Relaxed structures: NiZn on amorphous Al2O3

The learned potential PET-MAD made the oxide and the electrode by melting and quenching. DFT then relaxed the atoms toward forces of 0.1 eV/Å.

A periodic stack of oxide and electrode (Al58Ni47O87Zn46), relaxed in r2SCAN:
238
Lattice="10.5 0 0 0 10.5 0 0 0 26.4537" pbc="T T T"
O 7.612 8.521 0.023
Al 9.952 3.438 0.317
O 1.976 6.05 0.515
O 7.009 5.736 0.567
Al 0.321 6.482 0.597
O 1.242 3.326 1.023
O 4.185 4.734 1.122
O 9.132 2.022 1.151
O 6.466 3.218 1.209
O 9.903 5.047 1.225
O 6.68 0.344 1.349
O 2.577 9.666 1.329
Al 4.881 0.083 1.509
Al 10.026 0.472 1.487
O 4.037 1.789 1.566
Al 7.447 1.853 1.689
Al 7.296 9.145 1.679
Al 2.872 5.627 1.939
O 0.333 7.785 1.861
O 5.523 8.783 1.88
Al 4.851 3.273 1.971
O 0.968 1.126 2.185
Al 7.091 5.992 2.308
O 9.004 9.731 2.285
Al 1.881 8.445 2.397
O 7.847 7.57 2.531
O 3.147 7.26 2.686
Al 1.444 2.916 2.771
Al 2.503 0.469 2.892
Al 9.622 4.758 2.965
O 7.891 4.603 3.09
Al 9.472 7.982 3.09
O 5.609 6.248 3.231
Al 4.788 7.833 3.156
O 2.322 4.603 3.31
O 4.21 10.481 3.259
O 7.432 1.902 3.407
O 10.414 3.341 3.649
O 5.334 3.608 3.646
O 9.861 6.256 3.717
O 1.585 9.574 3.747
O 2.422 1.957 3.915
Al 7.166 3.463 4.303
Al 5.199 5.105 4.576
O 9.696 0.626 4.827
O 9.87 8.357 4.818
O 4.915 8.5 4.784
Al 7.92 0.984 4.852
Al 4.878 10.297 4.907
Al 0.354 9.773 5.082
Al 10.075 2.377 5.154
Al 2.459 5.061 5.178
O 6.496 0.208 5.307
O 3.926 6.078 5.284
Al 10.092 6.629 5.438
O 8.363 2.668 5.484
O 6.614 4.683 5.504
Al 2.645 2.087 5.657
O 1.106 5.887 5.789
O 3.564 0.543 5.948
O 3.313 3.68 5.979
O 0.958 2.384 6.18
Al 4.626 7.479 6.223
O 8.896 6.09 6.577
O 1.116 9.781 6.608
Al 7.267 5.468 6.997
O 5.993 6.764 7.033
O 3.683 8.457 7.233
Al 2.776 9.894 7.176
Zn 4.1 3.565 7.958
Zn 0.553 3.003 8.098
Zn 10.101 5.475 8.3
Zn 7.253 1.989 8.461
Ni 0.84 10.055 8.643
Zn 5.346 6.264 8.862
Ni 6.432 4.125 9.028
Zn 2.612 1.147 9.05
Ni 8.855 3.585 9.111
Zn 9.966 8.072 9.074
Zn 9.06 10.411 9.515
Ni 5.056 2.039 9.582
Zn 8.009 5.806 9.74
Zn 6.497 10.441 9.651
Ni 2.336 3.276 9.81
Zn 1.845 5.671 9.768
Zn 2.201 8.296 9.896
Ni 0.211 1.627 9.975
Ni 4.323 4.478 10.162
Zn 5.336 8.313 10.295
Ni 7.829 8.271 10.35
Zn 4.162 10.496 10.629
Zn 0.11 3.964 10.726
Ni 10.125 6.371 10.75
Ni 3.764 6.618 10.776
Zn 8.333 2.138 11.016
Ni 1.666 10.356 10.964
Ni 6.133 6.082 11.179
Ni 6.205 3.61 11.447
Zn 10.129 8.683 11.523
Zn 3.916 2.526 11.622
Ni 8.453 4.491 11.823
Zn 7.855 10.249 11.775
Ni 5.934 1.214 11.863
Ni 2.564 4.593 11.902
Zn 1.456 2.215 11.952
Ni 1.718 6.944 12.025
Ni 3.483 8.68 12.046
Ni 10.146 0.525 12.08
Zn 8.227 6.826 12.28
Ni 6.198 8.442 12.469
Ni 0.401 5.099 12.854
Zn 3.253 0.42 12.967
Ni 9.822 2.833 12.98
Zn 4.495 6.591 13.069
Ni 1.28 9.398 13.113
Zn 7.288 2.707 13.43
Zn 4.652 4.043 13.443
Ni 6.687 5.174 13.479
Ni 8.502 8.849 13.506
Ni 10.379 7.328 13.591
Ni 2.788 2.628 13.905
Zn 6.503 10.38 13.913
Ni 8.782 0.797 14
Ni 2.618 5.228 14.186
Zn 0.746 1.123 14.322
Zn 8.989 5.132 14.318
Zn 2.341 7.635 14.311
Zn 4.584 8.961 14.261
Zn 6.965 7.323 14.518
Zn 0.786 3.628 14.794
Zn 10.216 9.409 14.984
Zn 4.529 1.426 15.071
Ni 8.977 2.858 15.241
Ni 2.643 10.189 15.215
Ni 0.607 5.923 15.347
Ni 6.08 3.587 15.408
Ni 5 5.874 15.378
Ni 7.043 1.367 15.599
Ni 7.81 9.378 15.791
Ni 3.727 3.841 15.905
Ni 9.134 7.204 15.872
Ni 7.321 5.466 16.07
Ni 2.12 2.037 16.224
Ni 9.259 0.737 16.404
Ni 1.178 8.149 16.366
Zn 2.844 6.15 16.481
Zn 3.726 8.422 16.539
Ni 5.428 10.03 16.529
Zn 6.327 7.693 16.829
Zn 0.997 0.047 17.037
Ni 1.514 4.281 16.989
Ni 9.371 4.723 16.997
Ni 5.434 2.084 17.237
Zn 10.456 2.544 17.285
Zn 7.738 3.002 17.269
Zn 3.548 0.583 17.517
Zn 5.541 4.566 17.594
Zn 9.552 8.957 17.57
Zn 7.322 0.29 17.715
Zn 0.27 6.392 17.694
Ni 3.348 2.991 18.081
Zn 1.931 8.42 18.474
Al 8.412 4.625 19.443
O 3.591 8.603 19.403
Al 5.193 9.423 19.364
O 2.869 3.979 19.627
O 6.66 5.098 19.561
O 6.878 10.357 19.733
O 6.223 7.874 19.839
O 9.276 8.394 19.83
O 1.28 6.932 19.891
Al 1.733 2.622 19.969
O 8.233 2.855 20.119
Al 2.359 5.543 20.142
O 0.287 3.611 20.289
Al 7.676 8.827 20.293
O 0.573 1.17 20.422
Al 5.738 6.251 20.433
Al 7.169 1.467 20.591
Al 10.238 7.256 20.748
O 9.37 5.67 20.805
O 3.94 6.267 20.788
Al 9.709 2.203 20.964
Al 3.425 8.404 21.14
O 4.782 9.59 21.316
O 5.7 1.836 21.381
O 8.594 0.807 21.546
O 2.659 1.951 21.482
O 2.05 9.456 21.547
Al 1.529 0.595 21.758
Al 0.039 4.635 21.819
O 1.773 5.145 21.84
Al 4.242 2.357 22.115
O 7.648 8.714 22.06
O 6.173 6.126 22.234
O 10.061 3.037 22.534
O 0.131 7.656 22.536
O 4.466 4.082 22.576
Al 3.291 5.61 22.586
O 3.017 7.546 22.7
Al 5.235 10.231 22.886
Al 6.657 7.644 23.039
Al 8.443 10.208 22.979
Al 1.499 8.749 23.115
Al 6.094 4.568 23.195
O 0.796 0.079 23.329
O 7.478 3.439 23.29
O 6.796 0.264 23.453
O 4.289 1.155 23.541
O 9.827 5.322 23.504
O 5.266 8.555 23.692
Al 9.49 7.043 23.905
Al 9.276 3.687 23.984
Al 7.301 1.821 24.083
O 9.146 8.992 24.08
O 8.95 1.205 24.231
O 3.333 5.833 24.34
O 7.601 6.91 24.336
Al 3.837 7.622 24.441
Al 0.14 0.924 24.809
O 2.46 8.796 24.792
O 5.779 4.781 24.948
O 0.288 2.852 25.197
Al 4.562 1.701 25.261
O 6.229 2.262 25.364
O 3.531 3.209 25.473
O 1.847 0.983 25.617
O 8.564 3.827 25.658
Al 4.162 5.128 25.739
O 10.063 7.277 25.667
O 4.868 7.042 25.833
Al 9.206 8.874 25.799
Al 6.657 7.073 25.899
Al 1.946 2.698 26.001
O 4.396 0.116 26.12
Al 6.876 4.037 26.14
Al 2.726 10.031 26.055
O 10.133 10.301 26.272

A periodic stack of oxide and electrode (Al58Ni47O87Zn46), relaxed in r2SCAN:
238
Lattice="10.5 0 0 0 10.5 0 0 0 27.6202" pbc="T T T"
O 2.934 4.231 0.138
Al 3.134 6.063 0.143
O 6.509 3.778 0.249
O 9.361 4.715 0.281
Al 0.599 0.659 0.399
O 6.795 6.255 0.433
Al 6.083 2.066 0.492
O 4.292 1.655 0.664
O 2.017 10.016 0.82
Al 3.842 10.39 0.825
Al 2.939 2.756 1.019
O 1.383 6.276 0.989
Al 1.433 8.123 1.061
Al 7.778 4.957 1.194
Al 5.949 7.768 1.152
O 10.056 8.414 1.22
Al 10.466 5.436 1.476
O 4.319 6.773 1.494
O 5.215 9.581 1.617
O 10.436 1.286 1.912
O 6.539 1.579 2.108
O 9.039 6.25 2.241
O 6.894 7.803 2.631
O 8.344 9.901 2.554
O 2.535 2.502 2.71
O 0.515 4.279 2.66
O 2.192 8.018 2.731
Al 8.758 8.125 2.701
Al 6.585 10.343 2.669
O 7.67 4.258 2.796
Al 0.747 2.55 2.874
Al 3.522 6.751 3.142
Al 9.482 0.57 3.41
Al 6.89 2.826 3.518
O 2.949 5.139 3.646
Al 8.378 5.656 3.894
O 8.092 1.595 4.046
O 5.15 3.066 4.016
Al 3.327 3.292 4.22
Al 1.357 8.529 4.196
O 10.487 9.648 4.188
O 6.105 9.751 4.237
O 0.092 1.789 4.271
Al 1.139 5.104 4.288
O 8.754 7.483 4.391
Al 6.287 7.815 4.384
O 4.439 7.524 4.513
O 6.692 6.018 4.607
O 9.823 5.016 4.781
O 1.265 6.854 4.914
O 1.701 3.61 5.15
O 2.394 9.358 5.338
O 7.261 3.472 5.453
O 3.649 1.879 5.563
Al 0.643 2.332 5.837
Al 5.309 2.607 5.824
Al 8.151 1.869 5.865
Al 3.667 8.281 5.986
Al 6.199 10.041 5.993
Al 6.612 5.045 6.095
O 6.926 8.373 6.098
Al 10.377 10.011 6.059
O 8.854 0.272 6.169
Al 8.528 7.602 6.202
O 6.415 1.277 6.305
Al 3.003 0.406 6.403
O 1.143 0.754 6.46
O 5.082 4.238 6.52
Al 9.576 4.741 6.531
O 4.524 9.735 6.528
O 9.629 2.942 6.598
O 10.211 8.276 6.64
O 8.179 5.847 6.707
Al 1.066 7.014 6.749
O 2.723 7.413 7.206
O 0.407 5.52 7.347
Ni 4.759 4.899 8.253
Zn 2.629 0.948 8.967
Zn 3.651 7.05 9.034
Zn 9.75 2.399 9.111
Ni 6.099 6.644 9.246
Zn 7.747 8.657 9.193
Zn 0.482 4.686 9.449
Zn 3.104 3.44 9.544
Ni 9.154 0.169 9.725
Zn 6.594 4.33 9.666
Zn 5.059 0.636 9.855
Zn 7.365 2.022 9.892
Zn 8.42 6.373 9.932
Zn 5.512 8.619 10.382
Ni 1.153 2.514 10.542
Ni 9.777 8.428 10.466
Ni 8.822 4.144 10.639
Ni 4.38 5.183 10.562
Ni 3.199 9.562 10.553
Zn 0.845 0.075 10.738
Ni 5.096 2.773 10.877
Ni 7.162 10.309 10.862
Ni 10.421 6.209 11.236
Ni 3.082 1.258 11.324
Ni 3.764 7.413 11.43
Ni 9.226 1.859 11.47
Zn 2.165 5.573 11.49
Zn 1.447 8.108 11.488
Zn 6.313 6.058 11.618
Ni 7.759 8.053 11.754
Ni 3.175 3.516 12.118
Ni 9.267 10.059 12.116
Ni 5.04 10.268 12.126
Ni 6.739 1.64 12.245
Zn 0.08 3.875 12.262
Ni 8.58 5.866 12.62
Ni 5.587 8.015 12.889
Ni 9.952 7.959 12.931
Ni 4.169 5.75 13.029
Zn 8.052 3.544 13.148
Zn 5.472 3.705 13.135
Zn 1.535 1.94 13.164
Zn 3.154 9.133 13.219
Ni 0.86 10.089 13.176
Ni 4.3 1.646 13.287
Zn 7.199 9.88 13.373
Zn 0.425 5.917 13.652
Zn 9.035 1.31 13.795
Ni 6.548 5.759 13.937
Ni 7.938 7.603 14.211
Zn 2.391 4.212 14.329
Ni 6.476 1.705 14.563
Ni 9.367 9.526 14.637
Ni 10.476 3.256 14.668
Zn 2.75 6.901 14.714
Zn 5.07 10.147 14.691
Ni 2.734 0.527 14.801
Zn 8.797 5.144 15.058
Zn 5.444 7.634 15.153
Ni 1.325 8.986 15.154
Ni 0.365 0.873 15.296
Zn 4.663 5.244 15.332
Ni 6.656 3.89 15.391
Zn 4.277 2.606 15.507
Ni 10.119 7.384 15.535
Ni 8.512 2.389 15.894
Ni 0.749 5.242 15.913
Zn 7.577 0.144 16.063
Ni 3.472 8.927 16.145
Ni 1.844 2.659 16.277
Ni 6.922 6.154 16.407
Zn 8.066 8.264 16.552
Ni 2.872 4.851 16.79
Zn 10.228 9.508 16.937
Zn 4.451 0.569 17.045
Ni 6.307 2.148 17.028
Zn 1.789 7.214 16.959
Zn 2.008 0.211 17.119
Ni 5.817 8.963 17.078
Zn 10.214 3.549 17.192
Ni 4.299 6.822 17.288
Zn 9.306 6.032 17.382
Ni 7.844 4.126 17.456
Ni 10.479 1.236 17.698
Zn 5.46 4.666 17.688
Ni 3.868 2.879 17.859
Zn 8.391 1.912 18.39
Zn 6.564 0.148 18.504
Zn 6.551 7.147 18.497
Zn 3.878 8.86 18.493
Zn 1.684 2.642 18.755
Zn 3.218 5.029 19.053
Zn 5.948 2.715 19.242
Al 0.017 0.819 20.088
O 6.823 7.337 20.533
O 3.763 8.697 20.469
O 0.801 2.361 20.644
O 0.835 9.681 20.695
O 2.222 5.345 20.826
O 6.221 3.243 21.1
Al 5.189 7.828 21.118
O 9.892 7.222 21.323
O 4.769 6.038 21.437
Al 2.356 9.206 21.397
O 9.399 0.423 21.472
Al 0.894 6.274 21.516
Al 6.071 4.871 21.739
Al 8.127 7.106 21.692
Al 9.92 9.234 21.853
Al 3.43 4.942 22.127
Al 0.95 3.072 22.214
O 1.951 7.611 22.174
O 7.128 0.741 22.385
O 7.512 5.61 22.546
O 5.502 8.957 22.461
Al 6.232 2.214 22.585
O 2.676 3.327 22.581
O 8.29 8.608 22.612
O 0.459 4.874 22.691
O 2.731 10.295 22.805
Al 8.824 1.338 22.98
O 5.077 4.136 23.112
O 0.141 1.845 23.289
Al 7.098 9.742 23.309
O 4.808 1.347 23.369
O 7.764 2.935 23.39
O 0.21 9.489 23.432
Al 4.448 9.944 23.535
Al 3.553 2.454 23.843
O 3.311 5.794 23.757
Al 2.541 7.341 23.794
Al 1.299 0.414 23.929
Al 7.738 4.579 24.043
Al 0.359 5.363 24.39
O 8.46 0.299 24.467
O 3.536 8.563 24.534
O 0.967 7.016 24.585
O 5.952 9.765 24.71
O 2.26 1.679 24.812
Al 4.587 4.971 24.753
O 9.187 5.083 24.915
Al 0.111 8.597 24.956
O 6.408 4.95 25.19
O 3.784 3.487 25.285
O 1.36 9.783 25.561
O 0.92 4.246 25.686
O 9.384 8.112 26.01
Al 8.472 1.011 26.074
Al 2.225 3.071 26.098
Al 2.882 9.052 26.103
O 9.05 2.569 26.177
Al 9.722 4.068 26.312
O 4.429 5.86 26.423
Al 6.04 9.895 26.434
O 6.78 0.981 26.85
O 4.28 9.887 26.797
Al 5.997 5.206 26.899
O 9.566 0.087 27.204
O 2.533 7.757 27.212
O 1.641 2.064 27.527
O 7.056 8.823 27.494
Al 8.941 8.9 27.452

A periodic stack of oxide and electrode (Al58Ni47O87Zn46), relaxed in r2SCAN:
238
Lattice="10.5 0 0 0 10.5 0 0 0 27.4137" pbc="T T T"
O 3.923 5.003 0.047
O 4.569 2.051 0.084
O 10.107 7.063 0.149
O 5.783 9.985 0.242
O 6.747 3.776 0.325
Al 5.704 8.267 0.375
O 0.363 1.327 0.61
Al 5.059 3.738 0.569
Al 0.624 3.08 0.725
O 7.4 7.784 0.818
Al 2.396 5.028 0.975
Al 5.649 0.94 1.095
O 0.391 9.266 1.173
O 4.318 7.881 1.334
Al 7.896 3.177 1.443
O 2.184 3.348 1.642
O 9.658 3.64 1.561
O 7.348 1.446 1.702
O 1.538 6.255 1.922
Al 0.212 7.567 1.883
Al 0.721 0.27 2.04
O 4.808 3.738 2.381
O 9.174 6.646 2.506
O 4.675 1.101 2.585
Al 7.578 7.424 2.624
Al 3.318 2.466 2.731
O 2.255 0.689 2.75
O 6.062 6.463 2.804
Al 8.042 0.361 2.945
O 7.726 4.229 2.888
Al 9.41 4.913 2.915
Al 4.489 7.337 2.95
O 9.826 0.438 3.093
O 7.487 9.165 3.163
Al 6.052 4.733 3.255
Al 3.702 10.433 3.497
O 3.509 6.067 3.699
O 0.76 7.86 3.701
Al 1.676 6.251 3.759
O 0.292 5.052 4.009
O 4.282 8.821 3.954
O 2.755 2.943 4.374
O 7.871 0.961 4.581
O 7.588 7.179 4.844
Al 9.839 0.53 4.914
O 6.206 4.703 4.977
Al 7.573 8.9 4.993
O 3.737 0.593 5.108
O 10.319 2.174 5.26
Al 0.188 8.479 5.325
O 9.18 9.426 5.347
O 0.972 10.11 5.465
Al 1.39 2.9 5.598
Al 3.652 5.832 5.586
O 1.92 6.118 5.562
Al 3.836 2.321 5.752
O 8.928 4.825 5.81
Al 4.692 8.774 5.81
Al 0.173 5.582 5.885
Al 7.422 5.757 5.858
O 6.275 9.754 5.871
O 4.815 7.05 5.977
Al 6.916 1.059 6.083
O 5.57 2.223 6.169
Al 2.429 0.098 6.328
O 3.982 4.199 6.297
O 10.255 7.208 6.436
Al 9.418 3.227 6.495
Al 5.714 3.969 6.535
O 2.349 1.853 6.684
O 0.606 4.048 6.663
O 8.139 2.07 6.925
O 3.396 9.269 6.879
O 6.78 5.034 7.384
Ni 9.551 7.504 8.39
Zn 9.206 1.707 8.684
Zn 7.724 9.157 8.719
Zn 3.927 9.326 8.866
Zn 7.735 5.114 9.137
Ni 1.09 1.446 9.2
Zn 1.382 7.427 9.15
Zn 3.439 1.318 9.338
Zn 5.535 7.409 9.326
Zn 10.257 9.821 9.276
Zn 0.317 3.777 9.384
Ni 5.788 0.586 9.549
Zn 3.729 5.405 9.626
Ni 7.834 7.202 10.148
Ni 9.926 5.955 10.222
Ni 1.973 9.756 10.22
Ni 8.05 0.45 10.295
Ni 2.544 3.315 10.349
Zn 5.037 2.983 10.352
Ni 3.365 7.59 10.559
Zn 7.969 2.831 10.768
Ni 1.627 5.483 10.879
Zn 6.576 9.172 10.943
Ni 10.115 1.498 10.972
Ni 5.905 5.763 10.968
Ni 9.058 8.938 11.27
Zn 4.168 10.42 11.26
Ni 2.053 1.346 11.529
Ni 8.101 5.079 11.549
Zn 0.843 7.806 11.467
Ni 10.187 3.843 11.729
Ni 3.993 4.666 11.849
Zn 6.291 1.219 11.933
Zn 0.559 10.088 12.324
Ni 6.195 3.698 12.403
Zn 4.958 8.055 12.45
Ni 7.473 7.263 12.477
Ni 4.107 2.214 12.593
Ni 2.738 9.133 12.581
Zn 8.657 0.51 12.714
Zn 1.921 3.735 12.707
Zn 10.443 5.938 12.824
Zn 2.83 6.591 12.784
Ni 8.405 2.904 13.197
Zn 0.306 1.871 13.286
Ni 6.982 9.428 13.285
Zn 5.75 5.893 13.453
Zn 9.346 8.496 13.576
Ni 4.766 10.359 13.61
Ni 2.543 0.771 13.84
Zn 8.194 5.239 13.965
Ni 1.092 7.882 13.96
Zn 4.036 4.173 14.188
Ni 6.781 1.192 14.272
Ni 10.369 3.912 14.38
Ni 1.812 5.364 14.684
Ni 5.546 8.163 14.817
Zn 6.466 3.513 14.869
Ni 3.081 9.096 14.897
Ni 4.55 1.902 15.036
Ni 7.804 7.429 14.986
Zn 0.685 10.271 15.065
Zn 2.108 2.828 15.176
Zn 9.115 1.781 15.288
Ni 10.105 6.183 15.276
Zn 3.902 6.505 15.261
Zn 7.882 9.83 15.484
Ni 6.34 5.82 15.844
Ni 9.907 8.387 15.964
Zn 5.35 10.3 15.985
Ni 8.606 4.051 16.084
Ni 1.739 7.426 16.063
Ni 2.871 0.603 16.314
Ni 4.581 3.966 16.542
Ni 6.95 1.799 16.591
Zn 0.41 4.397 16.778
Ni 4.055 8.409 16.875
Ni 2.609 5.382 17.03
Ni 6.522 8.143 17.05
Ni 9.505 0.087 17.076
Zn 0.771 1.599 17.148
Zn 8.394 6.232 17.145
Zn 1.28 9.424 17.37
Zn 6.72 4.043 17.549
Zn 4.772 1.732 17.618
Zn 2.659 3.08 17.661
Zn 4.881 6.203 17.67
Ni 0.207 6.869 17.716
Zn 8.84 2.3 18.034
Zn 7.296 10.402 18.048
Zn 8.871 8.46 18.155
Zn 2.555 7.358 18.342
Ni 5.016 9.886 18.393
O 8.8 2.516 20.323
O 3.157 7.244 20.292
O 4.98 9.855 20.376
O 1.569 4.511 20.482
Al 1.879 6.143 20.746
O 0.287 7.056 20.937
O 5.884 2.356 20.991
Al 7.463 3.335 20.961
O 7.589 5.187 21.014
Al 3.844 8.683 21.019
O 0.775 1.733 21.088
O 2.283 9.626 21.107
Al 5.978 0.514 21.226
Al 8.956 6.45 21.245
Al 0.718 8.771 21.329
O 9.988 10.002 21.281
Al 9.543 1.308 21.367
O 3.144 2.215 21.514
Al 1.592 3.219 21.527
O 7.687 0.39 21.599
O 8.054 7.85 21.636
Al 2.1 0.751 21.724
Al 4.584 3.113 21.927
O 4.762 4.901 22.015
Al 8.492 9.416 22.093
Al 6.502 5.194 22.456
O 2.253 6.171 22.572
O 4.32 8.109 22.667
O 7.209 3.558 22.824
O 5.239 0.239 22.856
O 9.548 5.894 22.887
O 9.648 2.017 23.121
Al 4.008 6.306 23.09
O 0.709 8.401 23.089
Al 0.69 6.65 23.253
O 1.511 0.48 23.386
O 1.613 3.375 23.365
O 4.561 2.861 23.744
O 6.015 6.294 23.699
O 9 9.691 23.792
Al 8.276 2.711 24.004
Al 4.728 9.336 24.066
Al 5.473 1.396 24.176
Al 0.768 1.936 24.182
Al 0.291 9.79 24.174
Al 3.055 3.63 24.451
Al 9.183 5.571 24.62
O 7.214 1.347 24.686
O 3.612 5.351 24.695
O 6.477 9.016 24.688
O 0.37 6.091 24.928
O 8.841 3.959 25.047
Al 6.592 7.27 25.006
O 3.706 8.274 25.144
Al 7.876 10.152 25.072
O 4.447 0.395 25.168
O 10.497 0.842 25.356
O 8.244 6.885 25.496
O 2.424 2.424 25.58
O 0.757 8.952 25.693
Al 3.918 6.372 26.17
Al 2.42 8.736 26.234
Al 3.406 1.153 26.375
O 5.557 7.041 26.421
O 8.793 9.615 26.533
Al 0.771 6.216 26.593
O 2.343 6.994 26.804
Al 0.236 10.336 26.846
Al 8.673 7.888 26.993
O 2.404 10.345 26.967
O 1.072 4.585 27.22

A periodic stack of oxide and electrode (Al58Ni47O87Zn46), relaxed in r2SCAN:
238
Lattice="10.5 0 0 0 10.5 0 0 0 27.9189" pbc="T T T"
O 7.749 9.905 0.055
O 4.551 3.069 0.383
O 5.499 7.792 0.417
O 4.801 0.136 0.461
Al 3.688 1.558 0.539
Al 9.223 5.6 0.533
Al 2.108 5.769 0.712
Al 4.016 8.869 0.708
O 8.605 3.874 0.823
O 0.989 9.678 0.843
Al 9.57 9.803 0.775
O 9.82 1.072 0.922
Al 6.213 3.525 0.914
Al 6.518 0.259 0.962
O 7.023 1.947 0.966
O 8.055 6.681 1.043
O 0.384 5.422 1.111
O 2.703 7.36 1.186
Al 1.137 0.902 1.457
Al 6.509 6.8 1.698
Al 8.86 2.332 1.802
O 5.709 5.084 1.797
O 2.855 1.595 2.105
O 2.517 4.791 2.219
O 9.214 9.194 2.361
O 0.245 2.704 2.493
O 3.79 9.229 2.46
Al 0.756 4.424 2.639
O 6.529 10.011 2.576
Al 4.191 5.004 2.837
Al 2.891 7.764 2.904
O 0.826 0.259 3.221
O 8.014 2.248 3.308
O 6.826 7.538 3.318
O 4.193 6.66 3.406
Al 0.119 9.149 3.495
Al 3.575 2.186 3.648
Al 7.846 9.133 3.563
Al 5.015 9.889 3.576
O 1.407 7.93 3.822
O 4.982 1.125 3.92
O 4.463 3.708 3.964
O 10.393 4.843 4.027
Al 0.584 1.791 4.071
Al 6.796 1.588 4.344
Al 5.529 7.205 4.532
O 2.104 2.618 4.556
O 9.324 8.75 4.658
O 7.565 0.044 4.895
O 5.015 8.797 4.893
O 2.249 5.69 5.417
O 5.782 5.694 5.387
O 10.209 1.335 5.467
Al 1.427 7.195 5.605
O 6.436 2.687 5.67
Al 9.987 4.94 5.698
Al 2.182 4.004 5.828
Al 5.189 3.995 5.78
Al 8.874 0.333 6.086
O 10.28 6.638 6.13
Al 9.189 8.002 6.249
O 8.362 4.623 6.279
O 7.537 7.465 6.419
O 0.549 3.718 6.531
O 1.56 8.646 6.505
O 3.681 3.654 6.635
Al 7.035 5.789 6.716
Al 7.524 3.182 7.093
O 9.506 9.502 7.126
O 8.554 1.753 7.157
Al 10.392 2.18 7.266
O 6.148 4.327 7.446
O 0.952 0.871 7.755
Al 0.861 9.585 7.797
Zn 6.483 8.033 8.11
Zn 3.812 4.22 8.562
Zn 3.869 6.79 8.891
Ni 6.112 5.694 8.957
Zn 8.541 5.014 9.355
Zn 3.524 9.39 9.418
Ni 0.356 0.891 9.647
Ni 9.099 2.741 9.554
Zn 6.672 10.186 9.659
Zn 4.799 1.533 9.865
Zn 0.285 6.728 9.945
Zn 9.364 9.238 9.856
Ni 5.463 8.013 10.131
Ni 1.254 8.858 10.143
Zn 2.359 2.386 10.191
Zn 0.37 4.265 10.2
Zn 6.721 3.359 10.295
Ni 2.517 5.458 10.324
Zn 7.737 7.199 10.413
Ni 8.647 0.824 10.816
Ni 4.303 3.795 10.817
Ni 2.488 0.153 11.201
Zn 5.675 5.721 11.319
Zn 3.258 7.711 11.358
Ni 4.835 10.065 11.374
Zn 0.113 2.206 11.58
Ni 7.557 9.275 11.697
Zn 8.808 5.516 11.849
Zn 0.184 10.235 11.848
Ni 9.776 7.912 11.884
Zn 6.498 1.173 12.009
Ni 2.087 3.859 12.041
Ni 3.948 1.819 12.093
Ni 8.34 2.904 12.079
Ni 1.268 6.364 12.232
Zn 5.623 8.059 12.542
Ni 5.882 3.498 12.687
Ni 3.693 5.626 12.675
Ni 10.381 4.168 12.865
Ni 1.692 8.758 12.865
Zn 8.763 0.301 13.216
Ni 1.785 1.641 13.214
Ni 3.439 10.327 13.374
Zn 7.921 7.526 13.46
Zn 3.596 3.399 13.917
Ni 8.085 4.386 13.9
Zn 5.96 5.654 13.898
Ni 9.936 6.322 13.877
Ni 5.107 1.379 14.139
Ni 1.672 4.915 14.125
Zn 3.719 7.996 14.101
Ni 7.39 2.015 14.167
Zn 10.232 8.763 14.246
Zn 9.742 2.438 14.305
Zn 6.705 9.956 14.373
Ni 1.554 7.106 14.744
Zn 0.55 0.547 15.059
Ni 6.031 7.719 15.05
Zn 5.869 3.512 15.189
Zn 3.717 5.808 15.213
Zn 3.056 1.176 15.448
Ni 1.501 2.967 15.403
Ni 10.079 4.565 15.371
Ni 2.151 9.344 15.384
Ni 4.608 9.865 15.522
Ni 7.937 6.016 15.61
Ni 8.659 0.449 15.652
Ni 8.296 8.447 15.71
Ni 6.302 1.175 16.242
Ni 8.078 3.499 16.221
Zn 10.124 6.838 16.356
Ni 1.69 5.218 16.543
Zn 3.749 3.641 16.606
Ni 5.721 5.519 16.581
Ni 10.434 9.247 16.639
Ni 10.096 2.211 16.747
Ni 4.384 7.755 16.72
Zn 1.933 7.617 17.147
Ni 1.484 0.694 17.323
Zn 6.769 7.49 17.42
Ni 6.012 3.211 17.551
Ni 3.245 9.681 17.591
Zn 4.305 1.42 17.721
Zn 10.261 4.372 17.708
Zn 5.737 9.719 17.698
Ni 1.805 3 17.831
Zn 8.341 9.635 17.767
Zn 8.007 1.738 17.86
Zn 3.647 5.796 17.89
Zn 7.589 5.072 18.012
Zn 0.903 9.313 18.787
Zn 0.076 1.674 18.987
Zn 2.597 0.684 19.434
O 9.078 5.465 19.477
Al 9.823 6.854 20.375
O 0.522 8.177 20.539
Al 9.757 4.194 20.558
O 10.395 2.561 20.788
O 3.922 3.759 20.791
O 0.314 5.502 21.177
O 8.511 7.692 21.302
O 2.641 1.024 21.415
O 8.499 0.46 21.494
O 6.378 5.788 21.485
Al 4.817 4.925 21.649
Al 2.891 2.728 21.676
O 8.433 3.679 21.767
Al 9.15 1.98 21.891
Al 8.773 9.364 22
O 3.484 6.066 22.114
Al 1.156 8.527 22.128
Al 1.746 5.5 22.2
Al 7.069 7.234 22.408
O 2.803 9.077 22.472
Al 7.241 4.641 22.568
O 1.858 3.815 22.699
Al 3.428 0.328 22.89
O 10.364 9.446 22.937
O 5.711 3.901 22.997
Al 3.679 7.594 23.013
O 5.421 7.81 22.968
O 5.123 0.086 23.134
O 1.288 6.996 23.095
O 7.601 8.863 23.24
O 3.641 2.256 23.309
O 9.445 2.01 23.668
O 7.717 5.971 23.656
Al 6.007 9.301 23.795
Al 5.242 2.558 24.094
Al 2.668 3.523 24.369
O 10.139 4.981 24.545
O 6.646 1.797 24.733
Al 10.234 3.235 24.741
Al 10.121 9.301 24.673
O 3.069 0.244 24.817
O 2.304 5.252 24.767
Al 0.802 6.364 24.774
O 3.322 7.735 24.753
Al 8.277 1.389 24.922
O 9.894 7.552 24.873
O 1.331 2.516 25.126
Al 8.659 6.286 25.154
O 8.683 10.181 25.317
O 4.213 3.379 25.385
Al 3.707 9.275 25.525
O 5.477 9.02 25.56
O 0.853 9.936 25.781
Al 1.815 0.954 25.887
O 9.018 2.654 25.992
Al 3.101 6.326 25.95
O 7.514 7.491 26.046
O 4.899 6.084 26.142
O 1.449 7.025 26.456
Al 5.841 7.487 26.548
Al 8.283 8.963 26.618
O 8.91 5.356 26.695
Al 4.641 4.308 26.84
Al 8.161 3.788 26.988
O 6.453 4.089 27.132
O 3.067 9.012 27.126
Al 1.169 8.72 27.214
O 3.063 5.105 27.35
O 9.817 8.589 27.373
O 2.167 1.325 27.584
